Relaxed structures from a DFT study of these cases:
- tetrakis(ethylmethylamido)hafnium adsorbed on a full inhibitor layer of pyridine (bound by pyridine → pyridine*; 2.5 per nm²) on bare Ru(0001)
- the reaction Hf(NEtMe)4 → C12H31HfN4* + H* (by C-H scission; Hf(NEtMe)4 = tetrakis(ethylmethylamido)hafnium) at a full inhibitor layer of pyridine (bound by pyridine → pyridine*; 2.5 per nm²) on bare Ru(0001)
- the reaction Hf(NEtMe)4 → Hf(NEtMe)3* + NEtMe* (Hf(NEtMe)4 = tetrakis(ethylmethylamido)hafnium) at a full inhibitor layer of pyridine (bound by pyridine → pyridine*; 2.5 per nm²) on bare Ru(0001)
- tetrakis(ethylmethylamido)hafnium adsorbed on a full inhibitor layer of pyridine (bound by pyridine → pyridine*; 2.5 per nm²), less one molecule per cell, on bare Ru(0001)
- the reaction Hf(NEtMe)4 → C12H31HfN4* + H* (by C-H scission; Hf(NEtMe)4 = tetrakis(ethylmethylamido)hafnium) at a full inhibitor layer of pyridine (bound by pyridine → pyridine*; 2.5 per nm²), less one molecule per cell, on bare Ru(0001)

They can include metastable forms and reference structures, such as a clean host or a free molecule. Learned potentials proposed many of the starting structures, and made any amorphous part.

A slab (C32H52HfN8Ru100), relaxed in r2SCAN+rVV10 with the first 50 atoms held:
193
Lattice="13.485 0 0 -6.7425 11.6784 0 0 0 30" pbc="T T F"
Ru 0 1.557 6
Ru 2.697 1.557 6
Ru 5.394 1.557 6
Ru 8.091 1.557 6
Ru 10.788 1.557 6
Ru -1.349 3.893 6
Ru 1.348 3.893 6
Ru 4.045 3.893 6
Ru 6.742 3.893 6
Ru 9.439 3.893 6
Ru -2.697 6.229 6
Ru 0 6.229 6
Ru 2.697 6.229 6
Ru 5.394 6.229 6
Ru 8.091 6.229 6
Ru -4.046 8.564 6
Ru -1.349 8.564 6
Ru 1.348 8.564 6
Ru 4.045 8.564 6
Ru 6.742 8.564 6
Ru -5.394 10.9 6
Ru -2.697 10.9 6
Ru 0 10.9 6
Ru 2.697 10.9 6
Ru 5.394 10.9 6
Ru 1.348 0.779 8.126
Ru 4.045 0.779 8.126
Ru 6.742 0.779 8.126
Ru 9.439 0.779 8.126
Ru 12.136 0.779 8.126
Ru 0 3.114 8.126
Ru 2.697 3.114 8.126
Ru 5.394 3.114 8.126
Ru 8.091 3.114 8.126
Ru 10.788 3.114 8.126
Ru -1.349 5.45 8.126
Ru 1.348 5.45 8.126
Ru 4.045 5.45 8.126
Ru 6.742 5.45 8.126
Ru 9.439 5.45 8.126
Ru -2.697 7.786 8.126
Ru 0 7.786 8.126
Ru 2.697 7.786 8.126
Ru 5.394 7.786 8.126
Ru 8.091 7.786 8.126
Ru -4.046 10.121 8.126
Ru -1.349 10.121 8.126
Ru 1.348 10.121 8.126
Ru 4.045 10.121 8.126
Ru 6.742 10.121 8.126
Ru 8.096 1.56 10.241
Ru 1.335 3.889 10.25
Ru 6.753 3.887 10.234
Ru 9.442 3.894 10.236
Ru -2.693 6.212 10.248
Ru -0.003 6.221 10.229
Ru 5.393 6.229 10.233
Ru -4.041 8.563 10.239
Ru -1.356 8.557 10.244
Ru 1.359 8.564 10.249
Ru 4.045 8.56 10.242
Ru 6.744 8.572 10.249
Ru 2.695 10.893 10.242
Ru 0.001 1.56 10.262
Ru 2.714 1.55 10.263
Ru 5.394 1.558 10.25
Ru 10.79 1.551 10.255
Ru -1.345 3.89 10.253
Ru 4.03 3.896 10.254
Ru 2.699 6.234 10.256
Ru 8.098 6.227 10.258
Ru -5.399 10.897 10.267
Ru -2.696 10.917 10.27
Ru -0.001 10.887 10.264
Ru 5.4 10.896 10.253
Ru 6.766 0.718 12.345
Ru 1.331 0.809 12.326
Ru 9.471 0.795 12.285
Ru 12.136 0.798 12.294
Ru -0.015 3.101 12.287
Ru 10.775 3.083 12.278
Ru 2.665 3.159 12.284
Ru 5.359 3.171 12.325
Ru 1.343 5.413 12.276
Ru 6.758 5.439 12.276
Ru 9.416 5.411 12.288
Ru 4.018 5.45 12.289
Ru -2.665 7.743 12.306
Ru -0.003 7.77 12.257
Ru 5.407 7.772 12.324
Ru -1.312 10.086 12.294
Ru 1.342 10.077 12.298
Ru -4.047 10.154 12.342
Ru 6.736 10.168 12.298
Ru 4.088 0.826 12.403
Ru 8.084 3.104 12.36
Ru -1.326 5.403 12.395
Ru 2.62 7.76 12.42
Ru 8.082 7.763 12.351
Ru 4.059 10.141 12.395
H 1.326 0.976 14.324
C -2.75 9.196 14.302
C 7.285 1.282 14.45
C 4.862 2.668 14.43
C 7.383 2.739 14.405
C 6.081 3.408 14.414
C 3.976 7.134 14.367
C -4.076 7.243 14.37
N -2.82 7.82 14.372
N 5.077 7.962 14.403
C 4.805 9.336 14.442
C -5.172 9.427 14.428
C 6.022 0.623 14.462
C 8.201 7.991 14.498
C 2.369 8.979 14.454
C 3.499 9.889 14.517
C -3.887 10.047 14.458
N 4.772 1.268 14.584
N -1.319 5.359 14.559
H 4.193 6.075 14.565
H 9.405 6.18 14.631
C 2.631 7.573 14.56
H -1.768 9.595 14.568
H 3.96 3.191 14.731
H 10.979 3.671 14.699
H -0.191 7.082 14.653
H 7.465 10.024 14.741
H 8.148 0.721 14.804
H 6.041 4.442 14.751
H 1.396 9.347 14.779
H 5.624 9.938 14.81
H -0.736 11.274 14.799
H 1.627 3.62 14.929
H 7.308 7.545 14.917
H -3.726 11.04 14.852
H 8.17 3.195 15.005
H 1.907 6.878 14.967
H 3.366 10.864 14.972
H 12.562 0.551 15.172
H -0.588 2.27 15.197
C -1.986 4.435 15.276
C -0.683 6.321 15.255
C 1.155 1.018 15.482
C -0.321 1.322 15.665
H -5.38 11.673 15.812
C 1.769 3.3 15.983
N 2.091 1.893 16.076
H 2.582 3.902 16.401
H 0.85 3.571 16.523
C -0.648 6.37 16.636
H -0.562 9.76 16.586
H -0.585 1.36 16.726
C -2.024 4.43 16.66
H 6.987 4.446 16.741
H -2.917 9.028 16.779
Hf 3.821 1.211 17.044
H 6.875 1.893 16.957
H -0.158 11.426 17.026
H -0.103 7.17 17.123
H 10.907 3.651 17.167
N -2.196 10.952 17.241
C -0.8 10.582 17.291
C -1.334 5.408 17.364
H -4.111 10.157 17.405
H 8.38 3.689 17.526
C -3.073 9.825 17.524
C 7.309 3.887 17.62
N 5.097 2.683 17.695
C 6.547 2.568 17.755
H 4.815 4.738 18.183
H 0.909 2.019 18.263
H -0.48 10.243 18.286
H -6.261 11.264 18.253
H -1.333 5.42 18.447
H 7.169 4.522 18.496
C 4.591 3.732 18.566
H 6.856 2.102 18.71
H 3.508 3.647 18.668
N 2.726 1.153 18.795
C -2.923 9.202 18.911
H -3.67 8.415 19.043
H -1.941 8.742 19.043
C 1.325 1.406 19.067
C 0.49 0.132 19.199
H 12.94 0.359 19.472
H 5.021 3.665 19.578
H -3.061 9.945 19.695
H 4.498 0.644 19.813
C 3.462 0.92 20.025
H 1.226 1.996 19.993
H -5.843 11.146 19.963
H 3.031 0.111 20.633
H 3.48 1.82 20.66

A slab (C32H52HfN8Ru100), relaxed in r2SCAN+rVV10 with the first 50 atoms held:
193
Lattice="13.485 0 0 -6.7425 11.6784 0 0 0 30" pbc="T T F"
Ru 0 1.557 6
Ru 2.697 1.557 6
Ru 5.394 1.557 6
Ru 8.091 1.557 6
Ru 10.788 1.557 6
Ru -1.349 3.893 6
Ru 1.348 3.893 6
Ru 4.045 3.893 6
Ru 6.742 3.893 6
Ru 9.439 3.893 6
Ru -2.697 6.229 6
Ru 0 6.229 6
Ru 2.697 6.229 6
Ru 5.394 6.229 6
Ru 8.091 6.229 6
Ru -4.046 8.564 6
Ru -1.349 8.564 6
Ru 1.348 8.564 6
Ru 4.045 8.564 6
Ru 6.742 8.564 6
Ru -5.394 10.9 6
Ru -2.697 10.9 6
Ru 0 10.9 6
Ru 2.697 10.9 6
Ru 5.394 10.9 6
Ru 1.348 0.779 8.126
Ru 4.045 0.779 8.126
Ru 6.742 0.779 8.126
Ru 9.439 0.779 8.126
Ru 12.136 0.779 8.126
Ru 0 3.114 8.126
Ru 2.697 3.114 8.126
Ru 5.394 3.114 8.126
Ru 8.091 3.114 8.126
Ru 10.788 3.114 8.126
Ru -1.349 5.45 8.126
Ru 1.348 5.45 8.126
Ru 4.045 5.45 8.126
Ru 6.742 5.45 8.126
Ru 9.439 5.45 8.126
Ru -2.697 7.786 8.126
Ru 0 7.786 8.126
Ru 2.697 7.786 8.126
Ru 5.394 7.786 8.126
Ru 8.091 7.786 8.126
Ru -4.046 10.121 8.126
Ru -1.349 10.121 8.126
Ru 1.348 10.121 8.126
Ru 4.045 10.121 8.126
Ru 6.742 10.121 8.126
Ru 2.702 1.557 10.238
Ru 5.394 1.561 10.242
Ru 8.094 1.564 10.244
Ru -0.005 6.217 10.242
Ru 2.7 6.212 10.25
Ru 5.391 6.236 10.23
Ru -4.044 8.559 10.238
Ru 4.05 8.558 10.237
Ru 2.683 10.904 10.225
Ru 5.407 10.9 10.245
Ru 0.004 1.557 10.258
Ru 10.788 1.553 10.25
Ru -1.347 3.891 10.254
Ru 1.345 3.886 10.255
Ru 4.053 3.881 10.268
Ru 6.746 3.882 10.252
Ru 9.441 3.897 10.256
Ru -2.694 6.217 10.254
Ru 8.092 6.23 10.259
Ru -1.347 8.559 10.253
Ru 1.355 8.567 10.251
Ru 6.731 8.566 10.253
Ru -5.39 10.893 10.258
Ru -2.696 10.898 10.254
Ru 0.011 10.89 10.259
Ru 1.323 0.8 12.296
Ru 4.048 0.77 12.329
Ru 9.466 0.809 12.284
Ru 12.17 0.801 12.29
Ru 0.007 3.083 12.293
Ru 2.66 3.137 12.306
Ru 8.111 3.147 12.326
Ru 10.772 3.075 12.285
Ru 1.351 5.402 12.277
Ru 4.03 5.437 12.285
Ru 9.406 5.418 12.296
Ru 6.718 5.468 12.274
Ru 2.646 7.708 12.333
Ru -2.683 7.763 12.314
Ru -0.005 7.777 12.27
Ru -4.036 10.146 12.346
Ru -1.303 10.091 12.285
Ru 4.074 10.177 12.333
Ru 6.744 10.173 12.3
Ru 6.779 0.738 12.358
Ru 5.419 3.162 12.375
Ru -1.328 5.409 12.401
Ru 5.357 7.801 12.376
Ru 8.05 7.756 12.366
Ru 1.39 10.056 12.369
C 5.783 0.374 14.381
N 4.468 0.863 14.398
C 4.342 2.235 14.382
C 6.764 2.626 14.42
C 9.263 7.198 14.352
C 3.616 7.492 14.431
N -3.005 7.857 14.379
N 4.773 8.251 14.414
C -3.032 9.234 14.411
C 8.021 9.293 14.41
C 2.032 9.455 14.437
C 4.532 9.64 14.42
C 6.941 1.195 14.487
C 5.431 3.148 14.524
C 8.012 7.863 14.512
C 2.291 8.008 14.484
C -4.22 10.004 14.502
C 3.249 10.248 14.476
H 3.347 2.604 14.625
H 11.13 3.507 14.648
N -1.414 5.353 14.566
H 9.326 6.128 14.587
H 7.595 3.265 14.724
H 3.765 6.444 14.696
H -0.508 7.196 14.727
H -2.087 9.681 14.697
H 7.121 9.826 14.701
H -0.859 11.02 14.697
H 5.357 10.245 14.776
H 3.202 11.27 14.84
H 7.857 0.793 14.906
H 1.669 3.99 14.924
H 1.532 7.349 14.889
H 7.136 7.36 14.894
H -4.172 11.013 14.889
H 5.238 4.122 14.956
H 1.19 9.816 15.032
H 1.698 1.492 15.097
C -2.011 4.352 15.244
C -0.958 6.389 15.295
H 6.831 5.24 15.714
H -0.517 2.048 16.016
C 1.554 4.003 16.027
H -0.17 0.34 16.232
C 1.598 1.575 16.2
H 0.483 4.099 16.234
H 2.036 4.923 16.387
C 0.13 1.345 16.543
H 2.205 0.773 16.631
C -2.187 4.362 16.616
N 2.14 2.84 16.662
C 7.188 5.331 16.745
C -1.056 6.455 16.675
H 8.234 5.013 16.771
H 5.28 1.391 16.881
H 4.853 6.709 16.89
H -1.061 10.627 16.933
H 7.163 6.389 17.011
H 10.802 3.523 17.088
H -0.654 7.318 17.191
H -2.772 10.982 17.214
C -1.699 5.433 17.357
H 6.552 3.43 17.524
H -0.04 1.443 17.618
C -1.767 11.084 17.63
C 6.356 4.492 17.712
N 4.917 4.711 17.65
C 4.557 6.115 17.765
C 5.329 0.873 17.853
H 3.473 6.221 17.876
Hf 3.54 3.234 18.093
H 6.382 0.943 18.18
H -1.809 5.463 18.434
H 5.02 6.584 18.649
H -1.719 10.52 18.563
H 0.551 3.92 18.727
H 6.731 4.699 18.732
N 4.468 1.571 18.795
N 2.429 4.011 19.597
C 0.988 4.143 19.705
H 0.729 5.191 19.938
C 4.532 1.053 20.145
H 4.094 0.051 20.238
H 5.572 0.99 20.501
H 0.58 2.182 20.514
H 4.235 4.542 20.53
C 0.358 3.226 20.749
C 3.155 4.591 20.712
H 3.982 1.709 20.822
H -0.728 3.351 20.771
H 2.898 5.651 20.854
H 2.967 4.074 21.663
H 0.734 3.436 21.751

A slab (C20H20N4Ru100), relaxed in r2SCAN+rVV10 with the first 50 atoms held:
144
Lattice="13.485 0 0 -6.7425 11.6784 0 0 0 22.5" pbc="T T F"
Ru 0 1.557 6
Ru 2.697 1.557 6
Ru 5.394 1.557 6
Ru 8.091 1.557 6
Ru 10.788 1.557 6
Ru -1.349 3.893 6
Ru 1.348 3.893 6
Ru 4.045 3.893 6
Ru 6.742 3.893 6
Ru 9.439 3.893 6
Ru -2.697 6.229 6
Ru 0 6.229 6
Ru 2.697 6.229 6
Ru 5.394 6.229 6
Ru 8.091 6.229 6
Ru -4.046 8.564 6
Ru -1.349 8.564 6
Ru 1.348 8.564 6
Ru 4.045 8.564 6
Ru 6.742 8.564 6
Ru -5.394 10.9 6
Ru -2.697 10.9 6
Ru 0 10.9 6
Ru 2.697 10.9 6
Ru 5.394 10.9 6
Ru 1.348 0.779 8.126
Ru 4.045 0.779 8.126
Ru 6.742 0.779 8.126
Ru 9.439 0.779 8.126
Ru 12.136 0.779 8.126
Ru 0 3.114 8.126
Ru 2.697 3.114 8.126
Ru 5.394 3.114 8.126
Ru 8.091 3.114 8.126
Ru 10.788 3.114 8.126
Ru -1.349 5.45 8.126
Ru 1.348 5.45 8.126
Ru 4.045 5.45 8.126
Ru 6.742 5.45 8.126
Ru 9.439 5.45 8.126
Ru -2.697 7.786 8.126
Ru 0 7.786 8.126
Ru 2.697 7.786 8.126
Ru 5.394 7.786 8.126
Ru 8.091 7.786 8.126
Ru -4.046 10.121 8.126
Ru -1.349 10.121 8.126
Ru 1.348 10.121 8.126
Ru 4.045 10.121 8.126
Ru 6.742 10.121 8.126
Ru 2.704 1.556 10.24
Ru 5.393 1.562 10.248
Ru 8.091 1.564 10.247
Ru 10.788 1.555 10.248
Ru -0.003 6.218 10.238
Ru 5.393 6.237 10.228
Ru -4.044 8.557 10.24
Ru 4.049 8.559 10.234
Ru 2.681 10.907 10.223
Ru 5.407 10.901 10.246
Ru 0.005 1.556 10.258
Ru -1.348 3.891 10.252
Ru 1.347 3.887 10.254
Ru 4.054 3.88 10.267
Ru 6.743 3.883 10.254
Ru 9.443 3.898 10.259
Ru -2.694 6.218 10.253
Ru 2.702 6.212 10.25
Ru 8.095 6.232 10.259
Ru -1.347 8.561 10.254
Ru 1.356 8.569 10.253
Ru 6.732 8.565 10.254
Ru -5.386 10.891 10.253
Ru -2.695 10.9 10.253
Ru 0.011 10.891 10.259
Ru 1.322 0.791 12.29
Ru 4.039 0.767 12.338
Ru 9.464 0.812 12.282
Ru 12.17 0.801 12.287
Ru 0.017 3.079 12.289
Ru 2.653 3.138 12.308
Ru 10.768 3.08 12.285
Ru 8.11 3.152 12.315
Ru 1.362 5.401 12.275
Ru 4.033 5.435 12.284
Ru 9.42 5.413 12.305
Ru 6.72 5.469 12.273
Ru 2.648 7.715 12.328
Ru -2.676 7.765 12.316
Ru -0.002 7.779 12.268
Ru -4.032 10.131 12.344
Ru -1.304 10.094 12.283
Ru 4.071 10.182 12.327
Ru 6.748 10.167 12.292
Ru 6.771 0.743 12.364
Ru 5.421 3.162 12.396
Ru -1.319 5.411 12.387
Ru 5.355 7.807 12.373
Ru 8.04 7.764 12.383
Ru 1.39 10.062 12.37
C 9.363 7.116 14.337
C 5.753 0.389 14.405
N 4.429 0.849 14.418
C 4.262 2.213 14.415
C 6.673 2.666 14.427
C 3.658 7.516 14.437
N -2.959 7.857 14.387
N 4.806 8.283 14.418
C 7.963 9.106 14.431
C -3.085 9.234 14.416
C 2.054 9.46 14.434
C 4.551 9.671 14.411
C 6.891 1.238 14.491
C 5.332 3.156 14.546
N -1.222 5.325 14.543
H 9.504 6.046 14.547
C 8.064 7.684 14.526
C 2.327 8.017 14.481
C -4.328 9.914 14.496
C 3.262 10.266 14.469
H 3.245 2.549 14.637
H 7.491 3.324 14.72
H -1.91 3.375 14.653
H 3.815 6.469 14.699
H -0.549 7.27 14.673
H 7.029 9.555 14.744
H -2.181 9.75 14.717
H -0.866 11.039 14.729
H 5.372 10.29 14.756
H 3.202 11.289 14.828
H 7.815 0.866 14.921
H 7.241 7.102 14.921
H 1.576 7.351 14.887
H -4.359 10.915 14.91
H 5.13 4.139 14.953
H 1.209 9.813 15.028
C -1.538 4.214 15.238
C -0.757 6.373 15.247
C -1.381 4.107 16.607
C -0.555 6.339 16.616
H -1.651 3.18 17.096
H -0.163 7.218 17.113
C -0.87 5.185 17.318
H -0.724 5.128 18.39

A slab (C32H52HfN8Ru100), relaxed in r2SCAN+rVV10 with the first 50 atoms held:
193
Lattice="13.485 0 0 -6.7425 11.6784 0 0 0 30" pbc="T T F"
Ru 0 1.557 6
Ru 2.697 1.557 6
Ru 5.394 1.557 6
Ru 8.091 1.557 6
Ru 10.788 1.557 6
Ru -1.349 3.893 6
Ru 1.348 3.893 6
Ru 4.045 3.893 6
Ru 6.742 3.893 6
Ru 9.439 3.893 6
Ru -2.697 6.229 6
Ru 0 6.229 6
Ru 2.697 6.229 6
Ru 5.394 6.229 6
Ru 8.091 6.229 6
Ru -4.046 8.564 6
Ru -1.349 8.564 6
Ru 1.348 8.564 6
Ru 4.045 8.564 6
Ru 6.742 8.564 6
Ru -5.394 10.9 6
Ru -2.697 10.9 6
Ru 0 10.9 6
Ru 2.697 10.9 6
Ru 5.394 10.9 6
Ru 1.348 0.779 8.126
Ru 4.045 0.779 8.126
Ru 6.742 0.779 8.126
Ru 9.439 0.779 8.126
Ru 12.136 0.779 8.126
Ru 0 3.114 8.126
Ru 2.697 3.114 8.126
Ru 5.394 3.114 8.126
Ru 8.091 3.114 8.126
Ru 10.788 3.114 8.126
Ru -1.349 5.45 8.126
Ru 1.348 5.45 8.126
Ru 4.045 5.45 8.126
Ru 6.742 5.45 8.126
Ru 9.439 5.45 8.126
Ru -2.697 7.786 8.126
Ru 0 7.786 8.126
Ru 2.697 7.786 8.126
Ru 5.394 7.786 8.126
Ru 8.091 7.786 8.126
Ru -4.046 10.121 8.126
Ru -1.349 10.121 8.126
Ru 1.348 10.121 8.126
Ru 4.045 10.121 8.126
Ru 6.742 10.121 8.126
Ru 8.096 1.548 10.218
Ru 10.789 1.55 10.244
Ru -1.353 3.892 10.241
Ru 1.339 3.894 10.249
Ru 6.742 3.887 10.227
Ru 9.442 3.895 10.241
Ru -0.006 6.221 10.228
Ru 5.389 6.226 10.246
Ru -4.042 8.567 10.248
Ru -1.361 8.559 10.245
Ru 4.045 8.559 10.239
Ru -0.002 1.556 10.259
Ru 2.707 1.55 10.252
Ru 5.4 1.568 10.258
Ru 4.044 3.897 10.255
Ru -2.696 6.22 10.252
Ru 2.696 6.23 10.255
Ru 8.09 6.227 10.253
Ru 1.354 8.565 10.25
Ru 6.749 8.566 10.251
Ru -5.398 10.887 10.257
Ru -2.697 10.907 10.26
Ru -0.003 10.897 10.269
Ru 2.696 10.887 10.253
Ru 5.396 10.896 10.255
Ru 1.326 0.797 12.304
Ru 4.054 0.806 12.316
Ru 9.462 0.791 12.291
Ru 12.126 0.799 12.294
Ru -0.017 3.1 12.302
Ru 2.681 3.149 12.306
Ru 8.106 3.113 12.311
Ru 10.791 3.074 12.27
Ru 1.332 5.424 12.276
Ru 4.001 5.444 12.301
Ru 6.747 5.433 12.288
Ru 9.418 5.429 12.275
Ru -2.667 7.759 12.32
Ru -0.004 7.765 12.257
Ru 5.41 7.765 12.321
Ru -1.319 10.095 12.303
Ru 1.325 10.079 12.303
Ru 6.743 10.179 12.296
Ru 6.73 0.738 12.355
Ru 5.345 3.138 12.38
Ru -1.348 5.406 12.387
Ru 2.623 7.763 12.428
Ru 8.093 7.773 12.359
Ru 4.054 10.136 12.373
Ru -4.068 10.181 12.417
H 1.354 2.343 13.349
C 7.643 1.526 14.331
C -2.661 9.28 14.33
C 7.652 2.981 14.387
C 6.325 3.597 14.352
C 3.97 7.094 14.354
C -4.091 7.405 14.418
N -2.8 7.909 14.4
N 5.108 7.876 14.405
C 2.457 9.011 14.447
C 4.902 9.253 14.436
C 6.411 0.79 14.499
N -1.44 5.309 14.529
C 8.226 8.217 14.498
H -1.641 9.636 14.536
C -5.065 9.659 14.467
C 3.625 9.871 14.509
C -3.744 10.19 14.538
H 8.572 1.007 14.589
C 5.146 2.799 14.562
H 10.662 3.769 14.571
H 6.264 4.662 14.605
H 4.144 6.026 14.554
C 2.648 7.596 14.566
H 9.33 6.354 14.701
H -0.117 6.872 14.714
H 1.496 9.426 14.757
H 5.764 9.825 14.755
H -5.87 10.301 14.809
H 4.253 3.304 14.916
H 7.316 7.809 14.925
H -3.526 11.181 14.919
H -0.231 11.462 14.888
N 5.235 1.445 14.971
H 8.424 3.47 14.977
H 1.896 6.939 14.984
H 3.538 10.853 14.961
H 1.93 1.006 15.198
C -2.234 4.446 15.193
H -0.319 1.788 15.305
C -0.706 6.154 15.277
H 0.317 3.419 15.481
C 1.749 1.874 15.829
C 0.362 2.405 15.89
N 2.747 2.332 16.488
C -2.317 4.395 16.573
H -0.416 9.286 16.553
H 1.368 10.957 16.596
H 1.932 4.28 16.701
C -0.689 6.129 16.66
H 6.948 2.882 16.792
H 0.026 2.465 16.931
H 5.598 5.008 16.911
H -5.177 11.502 16.934
H 10.497 3.679 17.034
H 7.732 0.921 17.118
Hf 4.705 1.053 17.079
H 7.333 5.248 17.133
H -4.209 9.193 17.12
H -0.048 6.822 17.188
C 2.516 3.55 17.269
C -1.518 5.24 17.334
N -0.609 11.242 17.318
C 0.808 11.546 17.344
H -1.921 9.639 17.393
C -0.843 9.814 17.43
H 3.477 3.98 17.539
C 6.439 4.802 17.577
H 7.589 9.284 17.632
C 6.634 3.298 17.755
C -4.88 9.608 17.875
C -4.801 11.135 17.892
N -3.477 11.674 18.115
N 5.455 2.573 18.207
H 1.97 3.319 18.19
H 1.267 11.342 18.321
H -1.541 5.209 18.416
H 7.471 3.124 18.454
H 6.257 5.308 18.527
H 0.819 9.059 18.645
C -0.266 9.176 18.699
H -5.494 11.515 18.665
H -4.619 9.177 18.843
H -0.703 8.189 18.861
C 5.036 2.948 19.541
C -3.001 11.369 19.455
H 4.726 0.137 19.632
H 4.747 4.006 19.607
H -0.495 9.79 19.572
H -2.885 10.291 19.632
H 4.169 2.363 19.85
H 3.054 0.082 20.222
H 5.836 2.783 20.28

A slab (C32H52HfN8Ru100), relaxed in r2SCAN+rVV10 with the first 50 atoms held:
193
Lattice="13.485 0 0 -6.7425 11.6784 0 0 0 30" pbc="T T F"
Ru 0 1.557 6
Ru 2.697 1.557 6
Ru 5.394 1.557 6
Ru 8.091 1.557 6
Ru 10.788 1.557 6
Ru -1.349 3.893 6
Ru 1.348 3.893 6
Ru 4.045 3.893 6
Ru 6.742 3.893 6
Ru 9.439 3.893 6
Ru -2.697 6.229 6
Ru 0 6.229 6
Ru 2.697 6.229 6
Ru 5.394 6.229 6
Ru 8.091 6.229 6
Ru -4.046 8.564 6
Ru -1.349 8.564 6
Ru 1.348 8.564 6
Ru 4.045 8.564 6
Ru 6.742 8.564 6
Ru -5.394 10.9 6
Ru -2.697 10.9 6
Ru 0 10.9 6
Ru 2.697 10.9 6
Ru 5.394 10.9 6
Ru 1.348 0.779 8.126
Ru 4.045 0.779 8.126
Ru 6.742 0.779 8.126
Ru 9.439 0.779 8.126
Ru 12.136 0.779 8.126
Ru 0 3.114 8.126
Ru 2.697 3.114 8.126
Ru 5.394 3.114 8.126
Ru 8.091 3.114 8.126
Ru 10.788 3.114 8.126
Ru -1.349 5.45 8.126
Ru 1.348 5.45 8.126
Ru 4.045 5.45 8.126
Ru 6.742 5.45 8.126
Ru 9.439 5.45 8.126
Ru -2.697 7.786 8.126
Ru 0 7.786 8.126
Ru 2.697 7.786 8.126
Ru 5.394 7.786 8.126
Ru 8.091 7.786 8.126
Ru -4.046 10.121 8.126
Ru -1.349 10.121 8.126
Ru 1.348 10.121 8.126
Ru 4.045 10.121 8.126
Ru 6.742 10.121 8.126
Ru 8.094 1.545 10.215
Ru 10.788 1.549 10.242
Ru 2.705 1.55 10.249
Ru -1.352 3.892 10.242
Ru 1.338 3.894 10.248
Ru 6.739 3.89 10.224
Ru 9.442 3.895 10.239
Ru -0.006 6.221 10.228
Ru 5.389 6.226 10.249
Ru -4.043 8.566 10.248
Ru -1.36 8.559 10.244
Ru 4.045 8.559 10.237
Ru -0.003 1.556 10.258
Ru 5.4 1.568 10.261
Ru 4.046 3.894 10.258
Ru -2.696 6.219 10.252
Ru 2.696 6.229 10.256
Ru 8.091 6.229 10.253
Ru 1.353 8.565 10.251
Ru 6.75 8.564 10.251
Ru -5.399 10.886 10.256
Ru -2.697 10.906 10.257
Ru -0.004 10.898 10.271
Ru 2.696 10.887 10.258
Ru 5.396 10.896 10.257
Ru 1.325 0.795 12.302
Ru 4.045 0.805 12.305
Ru 9.459 0.791 12.295
Ru 12.125 0.799 12.294
Ru -0.016 3.096 12.302
Ru 2.681 3.144 12.307
Ru 8.11 3.114 12.299
Ru 10.794 3.078 12.268
Ru 1.33 5.423 12.275
Ru 3.998 5.441 12.303
Ru 6.744 5.43 12.294
Ru 9.423 5.425 12.275
Ru -2.666 7.761 12.321
Ru -0.001 7.765 12.258
Ru 5.41 7.762 12.321
Ru -1.32 10.095 12.305
Ru 1.32 10.077 12.308
Ru 6.744 10.178 12.296
Ru 6.724 0.742 12.362
Ru 5.346 3.131 12.388
Ru -1.346 5.406 12.388
Ru 2.627 7.759 12.42
Ru 8.095 7.773 12.359
Ru 4.053 10.138 12.362
Ru -4.067 10.181 12.414
H 1.343 2.341 13.347
C 7.701 1.551 14.303
C 6.397 3.635 14.326
C -2.65 9.285 14.334
C 7.717 3.006 14.374
C 3.947 7.093 14.35
C -4.088 7.416 14.428
N 5.107 7.845 14.404
N -2.796 7.915 14.402
C 2.49 9.054 14.436
C 4.94 9.223 14.435
C 6.465 0.827 14.519
H 8.633 1.027 14.549
N -1.418 5.307 14.531
C 8.232 8.233 14.5
H -1.627 9.638 14.542
C -5.053 9.675 14.463
C 3.681 9.879 14.503
C -3.729 10.201 14.535
C 5.218 2.847 14.585
H 10.785 3.681 14.584
H 6.346 4.707 14.567
H 4.093 6.021 14.557
C 2.639 7.632 14.559
H 9.331 6.366 14.715
H -0.189 6.948 14.71
H 1.541 9.498 14.741
H 5.818 9.774 14.745
H -5.851 10.325 14.807
H 7.32 7.829 14.927
H 3.623 10.866 14.949
H -3.513 11.189 14.925
H -0.172 11.502 14.916
N 5.33 1.512 15.048
H 4.343 3.368 14.958
H 8.499 3.493 14.953
H 1.866 7.003 14.979
H 2.331 1.412 15.13
C -2.154 4.398 15.2
H -0.003 1.876 15.316
C -0.734 6.197 15.274
H 0.482 3.529 15.636
C 2.026 2.087 15.932
C 0.597 2.497 15.982
C -2.224 4.342 16.581
H -0.118 9.446 16.582
H 1.604 11.174 16.6
N 2.942 2.451 16.748
C -0.709 6.176 16.657
H 7.005 3.086 16.762
H 5.465 5.046 16.9
H -4.867 11.569 16.877
H 0.209 2.446 17.003
H 10.64 3.585 17.046
H 7.925 1.119 17.147
H 7.164 5.51 17.055
H -3.954 9.241 17.147
Hf 4.926 1.163 17.174
H -0.109 6.909 17.18
C -1.476 5.238 17.336
C 7.792 0.058 17.372
N -0.355 11.38 17.39
H 1.805 4.1 17.473
C 6.349 4.964 17.539
H 7.814 9.373 17.537
H -1.615 9.738 17.463
C -0.542 9.946 17.478
C 6.73 3.499 17.739
C 2.584 3.405 17.796
C -4.669 9.677 17.849
C -4.558 11.202 17.859
H 3.475 3.959 18.079
N 3.506 0.036 18.154
N 5.687 2.667 18.318
H 1.55 11.544 18.331
H 7.641 3.44 18.36
H -1.488 5.206 18.419
H 6.135 5.465 18.485
H -5.287 11.602 18.587
H 2.227 2.865 18.68
C 0.086 9.309 18.723
H 1.174 9.258 18.654
H -4.486 9.251 18.837
H -0.287 8.292 18.866
C -2.808 11.363 19.497
H -0.171 9.886 19.613
H -2.697 10.279 19.642
H 4.913 0.123 19.719
C 5.438 2.96 19.712
H 5.112 3.996 19.873
H 4.651 2.315 20.108
H 3.222 0.049 20.255
H 6.339 2.805 20.326
